Relaxed crystal structures

Zn(BH4)2 (I4122), relaxed in r2SCAN:
{"group": "I4_122", "cell": {"a": 6.866, "c": 12.179}, "sites": [["Zn", "4a", 0, 0, 0], ["B", "8f", 0.9358, 0.25, 0.125], ["H", "16g", 0.0476, 0.2478, 0.2045], ["H", "16g", 0.1086, 0.667, 0.3874]]}

NH4BF4 (Pnma), relaxed in r2SCAN:
{"group": "Pnma", "cell": {"a": 8.41, "b": 5.951, "c": 7.003}, "sites": [["N", "4c", 0.1795, 0.25, 0.1815], ["B", "4c", 0.0838, 0.25, 0.6922], ["F", "4c", 0.9541, 0.25, 0.5676], ["F", "4c", 0.226, 0.25, 0.5866], ["F", "8d", 0.0795, 0.0581, 0.8088], ["H", "4c", 0.213, 0.25, 0.322], ["H", "4c", 0.2779, 0.25, 0.0963], ["H", "8d", 0.1122, 0.1105, 0.1547]]}

LiBH4 (Pnma), relaxed in r2SCAN:
{"group": "Pnma", "cell": {"a": 7.183, "b": 4.369, "c": 6.552}, "sites": [["Li", "4c", 0.1565, 0.25, 0.1135], ["B", "4c", 0.3102, 0.25, 0.4256], ["H", "4c", 0.9103, 0.25, 0.9244], ["H", "4c", 0.4037, 0.25, 0.2697], ["H", "8d", 0.2096, 0.0258, 0.4243]]}

Mg(BH4)2 (P42nm), relaxed in r2SCAN:
{"group": "P4_2nm", "cell": {"a": 5.791, "c": 5.61}, "sites": [["Mg", "2a", 0, 0, 0], ["B", "4c", 0.2642, 0.2642, 0.2382], ["H", "4c", 0.125, 0.125, 0.3149], ["H", "4c", 0.2748, 0.2748, 0.024], ["H", "8d", 0.4524, 0.2014, 0.3111]]}

Mg(BH4)2 (I-4m2), relaxed in r2SCAN:
{"group": "I-4m2", "cell": {"a": 8.163, "c": 9.931}, "sites": [["Mg", "2a", 0, 0, 0], ["Mg", "2c", 0, 0.5, 0.25], ["B", "8i", 0, 0.2302, 0.1513], ["H", "16j", 0.126, 0.1575, 0.1239], ["H", "8i", 0, 0.2491, 0.2729], ["H", "8i", 0, 0.3566, 0.0851]]}

Li2(BF4)(BH4) (P-4), relaxed in r2SCAN:
{"group": "P-4", "cell": {"a": 4.719, "c": 5.767}, "sites": [["Li", "2g", 0, 0.5, 0.1559], ["B", "1a", 0, 0, 0], ["B", "1d", 0.5, 0.5, 0.5], ["H", "4h", 0.8228, 0.1126, 0.1242], ["F", "4h", 0.2861, 0.3893, 0.3589]]}

Na2(BF4)(BH4) (P-42m), relaxed in r2SCAN:
{"group": "P-42m", "cell": {"a": 4.686, "c": 5.975}, "sites": [["Na", "1a", 0, 0, 0], ["Na", "1b", 0.5, 0.5, 0.5], ["B", "1c", 0, 0, 0.5], ["B", "1d", 0.5, 0.5, 0], ["H", "4n", 0.1508, 0.1508, 0.3813], ["F", "4n", 0.3286, 0.3286, 0.8636]]}

Na2(BF4)(BH4) (P1), relaxed in r2SCAN:
{"group": "P1", "cell": {"a": 4.437, "b": 4.617, "c": 7.411, "alpha": 90.19, "beta": 103.29, "gamma": 59.01}, "sites": [["Na", "1a", 0.458, 0.271, 0.216], ["Na", "1a", 0.5185, 0.7517, 0.7601], ["B", "1a", -0.0315, 0.0869, -0.0174], ["B", "1a", -0.0001, 0.4914, 0.4904], ["F", "1a", 0.0667, 0.6145, 0.6587], ["F", "1a", 0.9488, 0.707, 0.3393], ["F", "1a", 0.6887, 0.4744, 0.4707], ["F", "1a", 0.2981, 0.1633, 0.4936], ["H", "1a", 0.8847, 0.3327, 0.0686], ["H", "1a", 0.7591, 0.9904, -0.0177], ["H", "1a", 0.946, 0.1698, 0.8222], ["H", "1a", 0.2801, 0.8571, 0.0593]]}

Li2(BF4)(BH4) (I-42d), relaxed in r2SCAN:
{"group": "I-42d", "cell": {"a": 6.286, "c": 13.583}, "sites": [["Li", "8d", 0.1561, 0.25, 0.125], ["B", "4a", 0, 0, 0], ["B", "4b", 0, 0, 0.5], ["F", "16e", 0.3274, 0.4429, 0.0594], ["H", "16e", 0.9205, 0.1394, 0.0503]]}

Na2(BF4)(BH4) (C2), relaxed in r2SCAN:
{"group": "C2", "cell": {"a": 7.61, "b": 4.589, "c": 14.799, "beta": 104.44}, "sites": [["Na", "2a", 0, 0, 0], ["Na", "2b", 0, 0.4604, 0.5], ["Na", "4c", 0.2424, 0.4792, 0.2708], ["B", "4c", 0.1275, 0.9231, 0.3811], ["B", "4c", 0.1344, 0.5064, 0.8652], ["H", "4c", 0, 0.981, 0.5858], ["H", "4c", 0.0729, 0.8748, 0.2981], ["H", "4c", 0.2068, 0.7091, 0.4211], ["H", "4c", 0.2318, 0.1302, 0.3927], ["F", "4c", 0.0108, 0.6793, 0.1252], ["F", "4c", 0.0821, 0.3457, 0.7821], ["F", "4c", 0.1863, 0.3189, 0.9418], ["F", "4c", 0.2188, 0.1858, 0.1388]]}

Na2(BF4)(BH4) (Amm2), relaxed in r2SCAN:
{"group": "Amm2", "cell": {"a": 6.757, "b": 6.655, "c": 5.902}, "sites": [["Na", "2a", 0, 0, 0.655], ["Na", "2b", 0.5, 0, 0.3142], ["B", "2a", 0, 0, 0.1536], ["B", "2b", 0.5, 0, 0.8174], ["F", "4c", 0.1676, 0, 0.2926], ["F", "4d", 0, 0.1704, 0.0148], ["H", "4c", 0.3522, 0, 0.6975], ["H", "4e", 0.5, 0.1503, 0.9371]]}
